Relaxed point defects in Mg2GeO4 (Pnma)

Each is one defect in a periodic cell, named by the atoms that it adds and removes. Nearby atoms may have rearranged, and its site needn't be the most stable one. Unless it was free, the lattice is the bulk crystal's, which may come from another functional.

Al in place of one Mg atom (AlGe16Mg31O64, charge +1), relaxed in HSE06:
112
Lattice="0 -6.0233 -9.8262 0 6.0233 -9.8262 10.2929 -6.0233 0" pbc="T T T"
Ge 0.952 -1.473 -17.534
Mg 5.147 -3.011 -17.191
Ge 9.337 -4.542 -16.895
O 6.101 -1.503 -16.17
O 8.611 -5.924 -16.065
O 8.606 -3.152 -16.083
O 0.634 1.496 -16.074
O 5.762 -4.518 -15.87
O 3.441 -3.13 -15.896
O 3.432 0.121 -15.919
O 0.935 -1.492 -15.798
Ge 4.164 -4.517 -15.052
Mg 2.847 -1.504 -14.785
Mg 10.289 -6.027 -14.736
Mg 7.448 -4.523 -14.712
Ge 6.135 -1.503 -14.425
O 9.345 -4.519 -13.728
O 6.851 -6.148 -13.591
O 6.85 -2.895 -13.59
O 4.53 -1.503 -13.62
O 9.669 -7.535 -13.416
O 1.672 -2.918 -13.419
O 1.697 -0.134 -13.447
O 4.202 -4.52 -13.307
Ge 0.973 -1.511 -12.596
Mg 7.983 -7.542 -12.255
Mg 5.16 -6.025 -12.289
Mg 2.333 -4.528 -12.306
Mg 5.148 -3.014 -12.288
Mg 5.136 -0.005 -12.288
Mg 2.31 1.496 -12.322
Mg 7.977 -1.543 -12.247
Ge 9.314 -4.533 -11.983
O 6.101 -7.539 -11.26
O 6.102 -1.503 -11.263
O 0.622 1.511 -11.164
O 8.617 -9.203 -11.114
O 8.605 -5.919 -11.133
O 8.601 -3.145 -11.136
O 3.454 -5.909 -10.98
O 0.622 -4.639 -11.045
O 5.772 -4.518 -10.954
O 3.442 -3.141 -10.983
O 8.735 0.048 -11.035
O 3.447 0.116 -10.984
O 5.77 1.501 -10.958
O 3.441 2.887 -10.984
O 0.94 -1.524 -10.852
O 0.88 4.612 -10.823
Ge 4.176 -4.52 -10.139
Ge 4.167 1.5 -10.142
Mg 2.864 -7.539 -9.889
Mg 10.283 -3.022 -9.853
Mg 2.836 -1.508 -9.864
Mg 7.456 -4.518 -9.793
Mg 0.009 -3.004 -9.803
Mg -0.001 -0.002 -9.829
Mg 7.427 1.514 -9.769
Al 0.001 6.02 -9.827
Ge 6.125 -7.526 -9.516
Ge 6.116 -1.506 -9.518
O 9.413 -10.639 -8.836
O 9.351 -4.503 -8.806
O 6.849 -8.913 -8.674
O 4.521 -7.526 -8.7
O 6.844 -6.141 -8.672
O 6.85 -2.885 -8.674
O 4.52 -1.508 -8.703
O 6.835 -0.114 -8.678
O 1.56 -6.072 -8.62
O 9.667 -1.39 -8.612
O 9.668 -7.537 -8.493
O 1.691 -2.881 -8.522
O 1.686 -0.108 -8.525
O 1.673 3.176 -8.543
O 4.19 -4.523 -8.395
O 4.19 1.513 -8.398
Ge 0.976 -1.493 -7.675
Mg 5.154 -6.021 -7.369
Mg 2.315 -4.481 -7.41
Mg 5.143 -3.012 -7.368
Mg 7.956 -1.499 -7.35
Mg 5.132 -0.001 -7.369
Mg 2.308 1.516 -7.403
Mg 7.98 -7.524 -7.336
Ge 9.318 -4.517 -7.062
O 6.088 -1.507 -6.349
O 8.593 -5.893 -6.21
O 8.619 -3.109 -6.238
O 0.622 1.508 -6.241
O 3.44 -3.131 -6.067
O 3.44 0.122 -6.067
O 5.761 -4.523 -6.037
O 0.946 -1.508 -5.93
Ge 4.157 -4.523 -5.232
Mg 7.445 -4.523 -4.872
Mg -0.001 -3.014 -4.916
Mg 2.842 -1.502 -4.945
Mg 0.002 0 -4.922
Mg -0.001 3.01 -4.916
Ge 6.127 -1.51 -4.605
O 9.356 -4.534 -3.861
O 6.85 -2.897 -3.762
O 4.528 -1.508 -3.788
O 6.86 -6.148 -3.737
O 9.657 -7.524 -3.583
O 1.684 -2.877 -3.574
O 1.679 -0.102 -3.594
O 4.189 -4.523 -3.487
Ge 0.954 -1.485 -2.764
Mg 5.144 -3.015 -2.467
Ge 9.339 -4.552 -2.126

Al in place of one Mg atom (AlGe16Mg31O64, charge -1), relaxed in HSE06:
112
Lattice="0 -6.0233 -9.8262 0 6.0233 -9.8262 10.2929 -6.0233 0" pbc="T T T"
Ge 1.027 -1.483 -17.524
Mg 5.158 -3.027 -17.201
Ge 9.354 -4.529 -16.87
O 6.105 -1.523 -16.185
O 8.61 -3.139 -16.063
O 0.656 1.522 -16.053
O 8.627 -5.909 -16.031
O 5.758 -4.524 -15.86
O 3.455 -3.126 -15.9
O 3.473 0.126 -15.918
O 1.007 -1.466 -15.782
Ge 4.157 -4.515 -15.046
Mg 0.05 -2.972 -14.788
Mg 2.862 -1.498 -14.77
Mg 7.452 -4.528 -14.706
Mg 0.032 0.02 -14.734
Ge 6.138 -1.532 -14.434
O 9.357 -4.509 -13.732
O 6.835 -6.134 -13.589
O 6.829 -2.924 -13.59
O 4.528 -1.517 -13.625
O 9.688 -7.48 -13.44
O 1.724 -2.88 -13.43
O 1.715 -0.111 -13.439
O 4.174 -4.528 -13.304
Ge 0.978 -1.504 -12.606
Mg 5.134 -6.028 -12.294
Mg 2.18 -4.539 -12.271
Mg 5.119 -3.018 -12.289
Mg 5.16 0 -12.309
Mg 2.316 1.514 -12.324
Mg 8.019 -7.571 -12.224
Mg 7.998 -1.47 -12.124
Ge 9.325 -4.551 -11.988
O 6.08 -7.533 -11.269
O 6.044 -1.507 -11.271
O 0.628 1.5 -11.163
O 8.642 -9.069 -11.053
O 8.611 -5.933 -11.144
O 0.438 -4.767 -11.092
O 8.577 -3.194 -11.147
O 3.442 -5.928 -10.982
O 5.754 -4.521 -10.959
O 3.399 -3.167 -10.984
O 3.445 0.119 -10.999
O 3.455 2.882 -10.995
O 0.973 -1.532 -10.863
O 5.775 1.49 -10.945
O 0.9 4.559 -10.815
O 8.559 -0.384 -10.542
Ge 4.155 -4.533 -10.151
Ge 4.174 1.492 -10.147
Mg 10.285 -9.113 -9.921
Mg 2.851 -7.547 -9.89
Mg 2.857 -1.516 -9.869
Al 10.167 -0.048 -9.864
Mg 10.286 -6.061 -9.842
Mg 7.461 -4.507 -9.817
Mg 10.249 -3.007 -9.844
Mg 7.499 1.46 -9.782
Ge 6.143 -7.554 -9.527
Ge 6.205 -1.432 -9.531
O 9.431 -10.629 -8.786
O 9.356 -4.523 -8.832
O 6.844 -8.938 -8.668
O 4.534 -7.534 -8.712
O 6.854 -6.153 -8.696
O 6.89 -2.848 -8.698
O 4.565 -1.511 -8.738
O 1.612 -6.086 -8.608
O 6.772 -0.05 -8.569
O 1.737 3.166 -8.556
O 9.678 -7.562 -8.508
O 1.714 -2.903 -8.533
O 9.727 -1.453 -8.497
O 1.706 -0.14 -8.545
O 4.213 -4.525 -8.405
O 4.179 1.506 -8.402
Ge 0.977 -1.523 -7.699
Mg 7.998 -7.531 -7.354
Mg 5.179 -6.029 -7.383
Mg 2.324 -4.496 -7.421
Mg 5.182 -2.999 -7.412
Mg 7.986 -1.473 -7.352
Mg 5.115 -0.015 -7.364
Mg 2.324 1.5 -7.445
Ge 9.335 -4.502 -7.084
O 8.614 -5.897 -6.262
O 8.628 -3.085 -6.296
O 6.093 -1.509 -6.343
O 0.664 1.53 -6.334
O 5.803 -4.509 -6.064
O 3.465 -3.124 -6.074
O 3.441 0.119 -6.067
O 0.948 -1.498 -5.947
Ge 4.206 -4.51 -5.251
Mg 10.283 -9.004 -4.901
Mg 7.534 -4.517 -4.874
Mg 2.831 -1.506 -4.935
Mg 0.03 0.06 -4.926
Ge 6.133 -1.506 -4.601
O 9.489 -4.412 -4.045
O 6.832 -6.151 -3.797
O 6.859 -2.891 -3.77
O 4.529 -1.519 -3.79
O 9.644 -7.499 -3.57
O 1.668 -2.866 -3.571
O 1.718 -0.13 -3.615
O 4.211 -4.514 -3.504
Ge 0.938 -1.463 -2.753
Mg 5.174 -3.027 -2.465
Ge 8.903 -4.629 -2.28

Al in place of one Mg atom (AlGe16Mg31O64, atomic moments summing to 0.7 μB), relaxed in HSE06:
112
Lattice="0 -6.0233 -9.8262 0 6.0233 -9.8262 10.2929 -6.0233 0" pbc="T T T"
Ge 1.207 -1.411 -17.468
Mg 5.13 -3.005 -17.195
Ge 9.339 -4.554 -16.895
O 6.089 -1.505 -16.17
O 8.613 -3.154 -16.084
O 0.638 1.481 -16.084
O 8.577 -5.905 -16.047
O 5.76 -4.51 -15.872
O 3.43 -3.136 -15.9
O 3.429 0.127 -15.913
O 0.833 -1.552 -15.678
Ge 4.157 -4.52 -15.06
Mg 2.783 -1.503 -14.808
Mg 0.003 2.991 -14.754
Mg 10.261 -6.057 -14.727
Mg 7.45 -4.523 -14.719
Ge 6.109 -1.506 -14.424
O 9.342 -4.521 -13.717
O 6.848 -6.147 -13.592
O 6.835 -2.895 -13.592
O 4.504 -1.507 -13.623
O 9.642 -7.546 -13.359
O 1.654 -2.943 -13.381
O 1.686 -0.136 -13.419
O 4.199 -4.52 -13.315
Ge 0.962 -1.521 -12.584
Mg 5.164 -6.023 -12.299
Mg 2.324 -4.543 -12.306
Mg 5.133 -3.014 -12.286
Mg 5.124 -0.004 -12.288
Mg 2.303 1.496 -12.319
Mg 7.975 -7.538 -12.23
Mg 7.974 -1.542 -12.247
Ge 9.318 -4.519 -11.968
O 6.105 -7.537 -11.261
O 6.093 -1.501 -11.262
O 0.622 1.52 -11.156
O 8.595 -9.208 -11.108
O 8.598 -5.903 -11.121
O 0.612 -4.619 -11.075
O 8.595 -3.133 -11.128
O 3.484 -5.923 -11.021
O 5.773 -4.513 -10.956
O 3.439 -3.148 -10.977
O 8.725 0.039 -11.033
O 3.445 0.121 -10.978
O 5.77 1.501 -10.958
O 3.454 2.897 -11.003
O 0.869 4.602 -10.855
O 0.939 -1.518 -10.837
Ge 4.17 -4.536 -10.146
Ge 4.164 1.513 -10.144
Mg 2.834 -7.526 -9.903
Mg 2.836 -1.51 -9.858
Al 0.039 -6.025 -9.803
Mg 7.459 -4.516 -9.793
Mg 0.018 -3.013 -9.805
Mg 0.005 0.013 -9.824
Mg 7.435 1.518 -9.769
Mg 0.004 3.038 -9.793
Ge 6.12 -7.523 -9.516
Ge 6.13 -1.501 -9.516
O 9.394 -10.62 -8.835
O 1.609 -5.927 -8.828
O 9.339 -4.502 -8.798
O 6.844 -8.91 -8.672
O 4.516 -7.523 -8.712
O 6.841 -6.141 -8.672
O 6.873 -2.877 -8.679
O 4.532 -1.507 -8.704
O 6.851 -0.11 -8.68
O 9.792 -1.344 -8.554
O 1.672 3.114 -8.616
O 9.667 -7.534 -8.495
O 1.701 -2.864 -8.524
O 1.687 -0.104 -8.523
O 4.215 -4.518 -8.402
O 4.205 1.51 -8.401
Ge 0.975 -1.487 -7.677
Mg 2.305 -4.508 -7.471
Mg 5.142 -6.024 -7.368
Mg 5.162 -3.01 -7.37
Mg 8.043 -1.499 -7.362
Mg 5.147 0 -7.369
Mg 2.289 1.544 -7.434
Mg 7.979 -7.533 -7.335
Ge 9.313 -4.523 -7.054
O 6.109 -1.505 -6.355
O 8.587 -5.911 -6.214
O 8.58 -3.141 -6.223
O 0.613 1.482 -6.236
O 3.451 -3.117 -6.077
O 3.45 0.111 -6.072
O 5.759 -4.523 -6.039
O 0.944 -1.515 -5.933
Ge 4.149 -4.513 -5.237
Mg 2.842 -1.502 -4.953
Mg 10.282 -6.035 -4.927
Mg 7.44 -4.528 -4.882
Mg 10.261 -3.033 -4.891
Ge 6.133 -1.512 -4.611
O 9.329 -4.553 -3.858
O 6.844 -2.9 -3.762
O 4.531 -1.508 -3.796
O 6.839 -6.15 -3.743
O 9.645 -7.538 -3.603
O 1.682 -2.887 -3.591
O 1.675 -0.115 -3.609
O 4.187 -4.518 -3.49
Ge 0.942 -1.498 -2.783
Mg 5.143 -3.013 -2.47
Ge 9.324 -4.558 -2.119

V in place of one Mg atom (Ge16Mg31O64V, charge +3), relaxed in r2SCAN:
112
Lattice="0 -6.0233 -9.8262 0 6.0233 -9.8262 10.2929 -6.0233 0" pbc="T T T"
Ge 0.916 -1.537 -17.488
Mg 5.163 -3.003 -17.186
Ge 9.338 -4.527 -16.848
O 6.105 -1.488 -16.17
O 8.623 -5.939 -16.072
O 8.611 -3.123 -16.071
O 0.652 1.498 -16.068
O 5.783 -4.512 -15.879
O 3.442 -3.115 -15.904
O 3.418 0.137 -15.926
O 0.943 -1.473 -15.774
Ge 4.182 -4.503 -15.057
Mg 2.875 -1.485 -14.775
Mg 10.291 -6.019 -14.71
Mg 7.432 -4.52 -14.687
Mg 0 -3.004 -14.725
Ge 6.146 -1.494 -14.423
O 9.348 -4.508 -13.742
O 6.868 -6.149 -13.579
O 6.863 -2.894 -13.581
O 4.538 -1.501 -13.612
O 1.705 -0.129 -13.454
O 9.667 -7.534 -13.408
O 1.667 -2.928 -13.416
O 4.24 -4.519 -13.308
Ge 0.981 -1.505 -12.589
Mg 2.424 -4.494 -12.368
Mg 7.976 -7.502 -12.269
Mg 5.178 -6.028 -12.285
Mg 5.161 -3.013 -12.283
Mg 7.955 -1.604 -12.268
Mg 5.141 -0.015 -12.286
Mg 2.328 1.488 -12.328
Ge 9.319 -4.538 -11.991
O 6.111 -7.544 -11.257
O 6.112 -1.508 -11.265
O 0.64 1.529 -11.172
O 8.611 -9.224 -11.074
O 8.614 -5.919 -11.119
O 8.614 -3.139 -11.132
O 3.421 -5.923 -10.965
O 0.599 -4.686 -11.024
O 3.417 -3.156 -10.995
O 8.747 0.009 -11.004
O 3.444 0.087 -10.996
O 5.779 1.486 -10.956
O 3.441 2.853 -11.006
O 5.769 -4.523 -10.945
O 0.928 -1.527 -10.839
O 0.9 4.656 -10.813
Ge 4.168 -4.525 -10.129
Ge 4.166 1.465 -10.139
Mg 2.975 -7.618 -9.922
Mg 10.271 -3.031 -9.886
Mg 2.837 -1.517 -9.867
Mg 10.228 -8.919 -9.771
V 0.129 -5.936 -9.819
Mg 7.459 -4.51 -9.785
Mg 0.021 0.033 -9.824
Mg 7.352 1.528 -9.719
Ge 6.153 -7.506 -9.509
Ge 6.117 -1.509 -9.517
O 9.434 -10.632 -8.834
O 9.37 -4.472 -8.811
O 6.881 -8.896 -8.651
O 4.538 -7.523 -8.692
O 6.856 -6.116 -8.653
O 6.86 -2.883 -8.659
O 4.516 -1.511 -8.699
O 6.848 -0.113 -8.662
O 1.47 -6.018 -8.608
O 9.66 -1.363 -8.642
O 1.696 3.224 -8.588
O 9.653 -7.483 -8.473
O 1.644 -2.882 -8.52
O 1.702 -0.093 -8.53
O 4.161 -4.52 -8.38
O 4.198 1.521 -8.392
Ge 0.976 -1.463 -7.659
Mg 5.151 -6.013 -7.365
Mg 5.155 -3.012 -7.366
Mg 5.125 -0.003 -7.361
Mg 2.338 1.496 -7.384
Mg 7.972 -7.483 -7.315
Mg 2.356 -4.362 -7.328
Mg 7.903 -1.497 -7.329
Ge 9.323 -4.497 -7.063
O 6.078 -1.504 -6.344
O 8.596 -5.866 -6.19
O 8.651 -3.063 -6.244
O 0.64 1.538 -6.245
O 3.455 -3.116 -6.057
O 3.441 0.13 -6.066
O 5.77 -4.521 -6.045
O 0.958 -1.494 -5.908
Ge 4.172 -4.523 -5.218
Mg 2.879 -1.495 -4.956
Mg 7.429 -4.528 -4.892
Mg 0.002 -2.997 -4.906
Mg 0.014 0.019 -4.938
Ge 6.133 -1.515 -4.596
O 9.354 -4.534 -3.87
O 4.532 -1.51 -3.768
O 6.885 -6.14 -3.717
O 6.871 -2.906 -3.748
O 9.655 -7.499 -3.57
O 1.706 -2.863 -3.578
O 1.679 -0.05 -3.578
O 4.205 -4.529 -3.474
Ge 0.971 -1.465 -2.797
Mg 5.159 -3.026 -2.462
Ge 9.212 -4.569 -2.16

V in place of one Mg atom (Ge16Mg31O64V, charge +1, atomic moments summing to 1.9 μB), loosely relaxed in r2SCAN:
112
Lattice="0 -6.0233 -9.8262 0 6.0233 -9.8262 10.2929 -6.0233 0" pbc="T T T"
Ge 0.97 -1.507 -17.491
Mg 5.143 -3.015 -17.196
Ge 9.311 -4.517 -16.899
O 6.087 -1.505 -16.178
O 0.666 1.502 -16.088
O 8.625 -5.908 -16.033
O 8.628 -3.126 -16.033
O 5.778 -4.521 -15.87
O 3.448 -3.131 -15.898
O 3.386 0.14 -15.921
O 0.941 -1.504 -15.745
Ge 4.172 -4.521 -15.047
Mg 2.818 -1.539 -14.758
Mg 10.278 -6.044 -14.71
Mg 7.453 -4.521 -14.693
Mg 10.275 -2.994 -14.708
Ge 6.124 -1.509 -14.428
O 9.351 -4.52 -13.724
O 6.842 -6.142 -13.579
O 6.841 -2.9 -13.579
O 4.511 -1.496 -13.622
O 9.661 -7.539 -13.399
O 1.696 -2.899 -13.443
O 1.692 -0.121 -13.437
O 4.196 -4.521 -13.295
Ge 0.975 -1.514 -12.581
Mg 5.136 -6.028 -12.283
Mg 2.293 -4.52 -12.327
Mg 5.137 -3.014 -12.283
Mg 5.15 -0.005 -12.282
Mg 2.302 1.503 -12.312
Mg 7.976 -7.531 -12.243
Mg 7.976 -1.507 -12.242
Ge 9.315 -4.518 -11.971
O 6.082 -7.527 -11.268
O 6.083 -1.514 -11.267
O 0.613 -4.52 -11.158
O 8.58 -9.152 -11.123
O 8.589 -5.908 -11.124
O 8.591 -3.127 -11.123
O 8.579 0.115 -11.122
O 0.627 1.505 -11.148
O 3.424 -5.916 -10.978
O 3.424 -3.123 -10.978
O 3.448 0.117 -10.994
O 5.774 1.502 -10.963
O 3.451 2.888 -10.996
O 5.751 -4.521 -10.933
O 0.951 -1.517 -10.829
O 0.952 4.527 -10.829
Ge 4.137 -4.52 -10.143
Ge 4.173 1.502 -10.139
Mg 2.851 -7.565 -9.885
Mg 2.848 -1.477 -9.88
Mg 10.268 -9.039 -9.84
Mg 10.29 -6.027 -9.83
Mg 7.46 -4.52 -9.797
Mg 10.292 -3.01 -9.829
Mg 10.268 0.002 -9.842
Mg 7.446 1.503 -9.795
Ge 6.122 -7.527 -9.52
Ge 6.122 -1.514 -9.518
O 9.338 -10.542 -8.815
O 9.357 -4.518 -8.811
O 6.841 -8.916 -8.665
O 4.514 -7.517 -8.696
O 6.838 -6.132 -8.667
O 6.839 -2.909 -8.667
O 4.514 -1.524 -8.695
O 6.844 -0.125 -8.665
O 9.666 -7.536 -8.504
O 1.674 -6.079 -8.474
O 1.66 -2.958 -8.477
O 9.674 -1.495 -8.503
O 1.718 -0.15 -8.531
O 1.72 3.159 -8.532
O 4.136 -4.522 -8.369
O 4.198 1.503 -8.39
Ge 0.963 -1.507 -7.667
Mg 5.169 -6.033 -7.379
V 2.323 -4.524 -7.35
Mg 5.17 -3.01 -7.379
Mg 5.143 -0.002 -7.371
Mg 2.315 1.503 -7.403
Mg 7.98 -7.528 -7.336
Mg 7.982 -1.507 -7.336
Ge 9.311 -4.519 -7.062
O 6.087 -1.512 -6.353
O 8.587 -5.909 -6.213
O 8.589 -3.127 -6.214
O 0.627 1.503 -6.247
O 5.747 -4.521 -6.052
O 3.384 -3.172 -6.103
O 3.447 0.112 -6.072
O 0.939 -1.513 -5.921
Ge 4.167 -4.526 -5.206
Mg 10.286 -6.021 -4.909
Mg 7.458 -4.521 -4.876
Mg 10.284 -3.018 -4.908
Mg 2.817 -1.482 -4.936
Ge 6.124 -1.51 -4.602
O 9.34 -4.52 -3.9
O 6.84 -6.137 -3.757
O 6.839 -2.905 -3.757
O 4.51 -1.523 -3.798
O 9.661 -7.522 -3.572
O 1.692 -2.895 -3.611
O 1.699 -0.117 -3.618
O 4.189 -4.522 -3.471
Ge 0.976 -1.501 -2.756
Mg 5.151 -3.015 -2.458
Ge 9.298 -4.519 -2.152

V in place of one Mg atom (Ge16Mg31O64V, charge -1, atomic moments summing to 2.1 μB), loosely relaxed in r2SCAN:
112
Lattice="0 -6.0233 -9.8262 0 6.0233 -9.8262 10.2929 -6.0233 0" pbc="T T T"
Ge 0.994 -1.519 -17.489
Mg 5.145 -3.011 -17.196
Ge 9.299 -4.517 -16.878
O 6.089 -1.504 -16.187
O 0.622 1.502 -16.067
O 8.583 -5.912 -16.02
O 8.586 -3.119 -16.022
O 5.774 -4.518 -15.872
O 3.445 -3.126 -15.905
O 3.442 0.112 -15.905
O 0.954 -1.512 -15.733
Ge 4.164 -4.52 -15.051
Mg 2.84 -1.506 -14.774
Mg 7.453 -4.519 -14.696
Mg 10.292 -3.014 -14.742
Mg 0 -0.003 -14.739
Ge 6.129 -1.508 -14.433
O 9.348 -4.52 -13.729
O 6.844 -6.137 -13.574
O 6.847 -2.9 -13.574
O 4.52 -1.507 -13.61
O 9.663 -7.53 -13.413
O 1.698 -2.905 -13.444
O 1.702 -0.117 -13.443
O 4.205 -4.52 -13.298
Ge 0.98 -1.511 -12.591
Mg 5.147 -6.025 -12.285
Mg 2.319 -4.524 -12.333
Mg 5.146 -3.014 -12.284
Mg 5.148 -0.003 -12.285
Mg 2.311 1.503 -12.322
Mg 7.981 -7.523 -12.248
Mg 7.986 -1.516 -12.249
Ge 9.316 -4.518 -11.976
O 6.091 -7.531 -11.276
O 6.093 -1.508 -11.274
O 0.626 -4.507 -11.192
O 0.631 1.503 -11.153
O 8.59 -9.14 -11.12
O 8.594 -5.91 -11.12
O 8.595 -3.126 -11.12
O 8.571 0.123 -11.139
O 3.448 -5.915 -10.997
O 5.773 -4.519 -10.958
O 3.445 -3.128 -10.994
O 3.447 0.107 -10.992
O 5.774 1.503 -10.961
O 3.451 2.892 -10.995
O 0.98 4.477 -10.856
O 0.944 -1.51 -10.838
Ge 4.162 -4.522 -10.137
Ge 4.166 1.499 -10.136
Mg 2.843 -7.538 -9.871
Mg 2.835 -1.511 -9.866
Mg 10.291 -9.039 -9.83
Mg 7.457 -4.515 -9.791
Mg -0.001 -0.002 -9.829
Mg 7.448 1.512 -9.787
Mg 0 3.013 -9.827
Ge 6.125 -7.526 -9.522
Ge 6.129 -1.504 -9.52
O 9.311 -10.503 -8.802
O 9.347 -4.517 -8.82
O 6.84 -8.918 -8.663
O 4.517 -7.529 -8.697
O 6.844 -6.133 -8.665
O 6.846 -2.898 -8.663
O 4.518 -1.507 -8.699
O 6.843 -0.11 -8.661
O 9.66 -7.529 -8.503
O 1.72 -6.148 -8.519
O 1.696 -2.9 -8.537
O 9.665 -1.519 -8.466
O 1.698 -0.116 -8.537
O 1.702 3.114 -8.538
O 4.198 -4.518 -8.383
O 4.2 1.505 -8.382
Ge 0.976 -1.508 -7.681
Mg 5.144 -6.023 -7.372
Mg 2.305 -4.51 -7.408
Mg 5.145 -3.012 -7.373
Mg 5.145 -0.001 -7.372
Mg 2.31 1.497 -7.409
Mg 7.98 -7.53 -7.335
Mg 7.972 -1.502 -7.325
Ge 9.312 -4.516 -7.066
O 6.087 -1.507 -6.36
O 8.589 -5.91 -6.214
O 8.593 -3.122 -6.214
O 0.628 1.503 -6.244
O 3.444 -3.126 -6.083
O 3.447 0.11 -6.083
O 5.771 -4.519 -6.048
O 0.942 -1.507 -5.928
Ge 4.161 -4.518 -5.224
Mg 2.838 -1.508 -4.961
Mg 10.291 -6.024 -4.918
Mg 7.451 -4.52 -4.883
Mg -0.001 3.01 -4.916
Ge 6.127 -1.507 -4.606
O 9.337 -4.514 -3.925
O 6.849 -6.138 -3.752
O 6.846 -2.901 -3.753
O 4.517 -1.508 -3.785
O 9.669 -7.528 -3.591
O 1.704 -2.908 -3.636
O 1.707 -0.115 -3.637
O 4.201 -4.522 -3.471
Ge 0.992 -1.51 -2.78
Mg 5.146 -3.015 -2.461
Ge 9.297 -4.506 -2.169
V -0.001 -0.002 -0.003

V in place of one Mg atom (Ge16Mg31O64V, atomic moments summing to 2.7 μB), loosely relaxed in r2SCAN:
112
Lattice="0 -6.0233 -9.8262 0 6.0233 -9.8262 10.2929 -6.0233 0" pbc="T T T"
Ge 0.99 -1.519 -17.492
Mg 5.145 -3.012 -17.197
Ge 9.303 -4.517 -16.876
O 6.089 -1.505 -16.181
O 0.622 1.503 -16.067
O 8.585 -5.91 -16.025
O 8.587 -3.122 -16.026
O 5.774 -4.518 -15.871
O 3.446 -3.128 -15.902
O 3.444 0.114 -15.9
O 0.955 -1.512 -15.74
Ge 4.167 -4.52 -15.053
Mg 2.839 -1.506 -14.774
Mg 7.453 -4.518 -14.697
Mg 0 -0.003 -14.739
Ge 6.125 -1.508 -14.431
O 9.348 -4.52 -13.723
O 6.843 -6.139 -13.578
O 6.846 -2.898 -13.578
O 4.519 -1.508 -13.61
O 9.664 -7.53 -13.413
O 1.697 -2.902 -13.442
O 1.701 -0.119 -13.44
O 4.205 -4.52 -13.305
Ge 0.978 -1.511 -12.593
Mg 5.147 -6.025 -12.285
Mg 2.32 -4.523 -12.332
Mg 5.146 -3.014 -12.284
Mg 7.984 -1.516 -12.251
Mg 5.148 -0.003 -12.286
Mg 2.312 1.503 -12.321
Mg 7.981 -7.524 -12.25
Ge 9.318 -4.519 -11.973
O 6.091 -7.531 -11.269
O 6.093 -1.508 -11.268
O 0.627 -4.502 -11.193
O 0.63 1.502 -11.155
O 8.59 -9.144 -11.125
O 8.594 -5.909 -11.124
O 8.596 -3.128 -11.124
O 8.57 0.125 -11.145
O 3.449 -5.913 -10.992
O 5.773 -4.519 -10.958
O 3.446 -3.13 -10.991
O 3.448 0.109 -10.988
O 5.773 1.503 -10.96
O 3.452 2.891 -10.99
O 0.982 4.476 -10.861
O 0.944 -1.509 -10.844
Ge 4.165 -4.521 -10.139
Ge 4.168 1.5 -10.138
Mg 2.843 -7.538 -9.869
Mg 2.834 -1.511 -9.865
Mg 10.291 -9.038 -9.829
Mg 7.457 -4.515 -9.793
Mg -0.001 -0.002 -9.828
Mg 7.448 1.512 -9.788
Mg 0 3.012 -9.828
Ge 6.123 -7.525 -9.52
Ge 6.126 -1.505 -9.519
O 9.309 -10.502 -8.796
O 9.347 -4.517 -8.813
O 6.839 -8.916 -8.667
O 4.518 -7.528 -8.698
O 6.843 -6.135 -8.669
O 6.845 -2.896 -8.667
O 4.518 -1.508 -8.7
O 6.842 -0.114 -8.666
O 9.66 -7.529 -8.503
O 1.721 -6.151 -8.512
O 1.695 -2.898 -8.533
O 9.665 -1.524 -8.464
O 1.697 -0.118 -8.534
O 1.701 3.118 -8.532
O 4.198 -4.518 -8.39
O 4.2 1.505 -8.388
Ge 0.972 -1.507 -7.684
Mg 5.144 -6.022 -7.372
Mg 2.307 -4.51 -7.406
Mg 5.145 -3.012 -7.373
Mg 5.145 -0.001 -7.373
Mg 2.311 1.497 -7.407
Mg 7.979 -7.53 -7.336
Mg 7.972 -1.504 -7.325
Ge 9.314 -4.516 -7.064
O 6.086 -1.507 -6.353
O 8.59 -5.908 -6.217
O 8.595 -3.124 -6.216
O 0.627 1.503 -6.244
O 3.445 -3.128 -6.079
O 3.448 0.113 -6.079
O 5.772 -4.518 -6.048
O 0.943 -1.507 -5.935
Ge 4.166 -4.519 -5.226
Mg 2.838 -1.508 -4.96
Mg 10.291 -6.024 -4.918
Mg 7.452 -4.52 -4.884
Mg -0.001 -3.014 -4.915
Mg -0.001 3.01 -4.915
Ge 6.124 -1.507 -4.604
O 9.336 -4.514 -3.917
O 6.847 -6.14 -3.757
O 6.845 -2.899 -3.756
O 4.517 -1.508 -3.787
O 9.669 -7.529 -3.59
O 1.704 -2.905 -3.631
O 1.706 -0.117 -3.632
O 4.201 -4.521 -3.477
Ge 0.988 -1.51 -2.781
Mg 5.146 -3.014 -2.461
Ge 9.302 -4.507 -2.166
V -0.001 -0.002 -0.002
